Relaxed surfaces of NB3O3 (Cm)

Miller indices refer to the conventional cell with roughly a = 12.6 Å, b = 7.3 Å, c = 3.5 Å, beta = 113.6°. A slab's termination, or an adsorbate's site, needn't be the most stable one. Unless it was free, the lattice is the bulk crystal's, which may come from another functional.

A (001) slab (24 B, 8 N and 24 O atoms), relaxed in r2SCAN with the first 28 atoms held:
56
Lattice="7.35 0 0 3.675 6.3633 0 0 0 22.8018" pbc="T T F"
B 3.675 0.504 9.824
O 2.483 1.208 9.84
O 4.868 1.208 9.84
O 6.073 3.289 9.848
O 8.627 3.289 9.848
B 3.675 4.711 9.82
B 6.081 4.669 9.804
B 8.619 4.669 9.804
O 4.881 5.357 9.759
N 7.35 5.403 9.819
O 9.819 5.357 9.759
B 2.443 2.58 9.862
B 4.907 2.58 9.862
N 3.675 3.29 9.874
O 2.469 2.279 12.928
O 4.881 2.279 12.928
O 1.277 0.211 13.017
N 3.675 0.211 13.043
O 6.073 0.211 13.017
B 1.269 1.59 12.973
B 3.675 1.632 12.989
B 6.081 1.59 12.973
N 7.35 2.325 12.988
B 7.35 3.789 12.993
O 6.158 4.493 13.009
O 8.543 4.493 13.009
B 6.118 5.865 13.031
B 8.582 5.865 13.031
B 2.402 1.332 6.649
B 4.948 1.332 6.649
B 7.35 1.37 6.616
O 1.205 2.018 6.616
O 6.145 2.018 6.616
N 3.675 6.31 6.594
N 3.675 2.065 6.66
B 3.675 3.531 6.685
O 2.483 4.231 6.704
O 4.867 4.231 6.704
B 4.906 5.601 6.659
B 9.795 5.601 6.659
O 6.072 6.314 6.67
O 8.628 6.314 6.67
B 7.35 0.679 16.131
O 1.193 1.381 16.136
O 6.157 1.381 16.136
B 4.941 4.844 16.129
B 9.759 4.844 16.129
O 6.146 5.529 16.096
O 8.554 5.529 16.096
N 3.675 5.578 16.142
B 6.116 2.749 16.186
B 8.584 2.749 16.186
O 2.397 3.464 16.167
O 4.953 3.464 16.167
N 7.35 3.461 16.249
B 7.35 4.881 16.158
